Relaxed surfaces of BiYO2Cl2 (Pmm2)

Miller indices refer to the conventional cell with roughly a = 11.6 Å, b = 3.8 Å, c = 8.3 Å. A slab's termination, or an adsorbate's site, needn't be the most stable one. Unless it was free, the lattice is the bulk crystal's, which may come from another functional.

A (001) slab (6 Bi, 12 Cl, 12 O and 6 Y atoms), relaxed in r2SCAN with the first 12 atoms held:
36
Lattice="3.8218 0 0 0 11.6062 0 0 0 28.1535" pbc="T T F"
Y 0 5.803 11.412
Bi 0 1.97 11.494
Bi 0 9.636 11.494
Cl 1.911 0 12.934
Cl 1.911 4.088 12.854
Cl 1.911 7.518 12.854
Cl 0 2.227 15.22
Cl 0 9.379 15.22
Cl 0 5.803 15.295
Bi 1.911 0 16.594
Y 1.911 3.899 16.639
Y 1.911 7.707 16.639
Cl 0 2.276 7.597
Cl 0 9.33 7.597
Cl 0 5.803 7.668
Bi 1.911 0 9.03
Y 1.911 3.899 9.072
Y 1.911 7.707 9.072
O 0 0 10.207
O 1.911 1.882 10.238
O 1.911 5.803 10.193
O 1.911 9.724 10.238
O 0 3.834 10.278
O 0 7.772 10.278
O 0 0 17.783
O 1.911 1.891 17.806
O 0 3.835 17.842
O 1.911 5.803 17.764
O 0 7.771 17.842
O 1.911 9.715 17.806
Y 0 5.803 18.984
Bi 0 1.969 19.061
Bi 0 9.637 19.061
Cl 1.911 4.089 20.439
Cl 1.911 7.517 20.439
Cl 1.911 0 20.474

A (102) slab (9 Bi, 18 Cl, 18 O and 9 Y atoms), relaxed in r2SCAN with the first 24 atoms held:
54
Lattice="3.8218 0 0 0 24.4154 0 0 0 29.0846" pbc="T T F"
Y 0 21.604 12.335
Cl 0 9.427 12.429
O 1.911 17.524 12.441
O 0 15.719 13.005
Y 1.911 11.654 13.117
Cl 1.911 23.682 13.174
Cl 0 6.003 13.466
O 1.911 13.928 13.614
Bi 0 17.985 13.602
O 0 12.089 14.248
Cl 1.911 20.42 14.238
Y 1.911 8.033 14.297
Cl 0 1.769 14.847
O 1.911 10.195 14.784
Bi 0 14.239 14.823
Bi 1.911 4.312 15.463
O 0 8.349 15.468
Cl 1.911 16.559 15.581
Y 0 10.57 15.934
O 1.911 6.49 16.039
Cl 0 22.808 16.027
O 0 4.684 16.603
Y 1.911 0.619 16.715
Cl 1.911 12.648 16.773
Cl 0 23.917 7.522
Bi 1.911 1.78 8.406
Cl 0 20.478 8.731
O 0 2.284 9.363
Y 1.911 22.646 9.589
Cl 0 17.065 9.785
O 1.911 0.487 10.001
O 0 23.088 10.642
Y 1.911 19.049 10.708
Cl 0 12.731 11.208
O 1.911 21.194 11.194
Bi 0 1.003 11.316
Cl 1.911 2.973 11.917
Bi 1.911 15.354 11.892
O 0 19.369 11.851
Cl 0 19.528 17.083
O 1.911 2.903 17.21
Bi 0 6.954 17.199
O 0 1.079 17.838
Cl 1.911 9.406 17.859
Y 1.911 21.328 17.881
Bi 0 3.231 18.415
O 1.911 23.581 18.391
O 0 21.794 19.123
Cl 1.911 5.529 19.17
Y 0 24.012 19.513
O 1.911 19.967 19.769
Cl 1.911 1.62 20.418
Bi 0 20.476 20.71
Cl 1.911 22.78 21.561

A (101) slab (6 Bi, 12 Cl, 12 O and 6 Y atoms), relaxed in r2SCAN with the first 14 atoms held:
36
Lattice="3.8218 0 0 0 13.8565 0 0 0 28.9731" pbc="T T F"
Y 1.911 10.889 11.898
Y 0 13.763 12.82
O 0 11.497 12.947
Cl 1.911 2.131 13.091
Bi 1.911 7.598 13.99
O 1.911 9.851 13.982
Cl 0 4.982 14.056
O 0 8.254 14.995
Bi 0 10.598 14.983
Cl 1.911 13.114 14.965
O 1.911 6.683 16.048
Cl 0 2.028 16.073
Y 1.911 4.357 16.158
Bi 0 7.297 17.135
Cl 0 0.943 7.556
Bi 1.911 3.361 7.849
O 0 4.091 8.646
Cl 0 11.783 9.606
O 1.911 2.512 9.717
Y 1.911 0.225 9.897
O 0 0.92 10.798
Bi 0 3.343 10.859
Cl 1.911 5.406 10.935
Cl 0 8.778 11.504
O 1.911 13.084 11.816
O 0 5.072 17.129
Cl 1.911 9.673 17.251
Cl 0 12.97 17.932
Y 1.911 1.061 18.224
O 1.911 3.371 18.153
Y 0 4.068 19.126
O 0 1.827 19.313
Cl 1.911 6.255 19.491
O 1.911 0.221 20.4
Bi 0 0.949 21.178
Cl 1.911 3.395 21.43
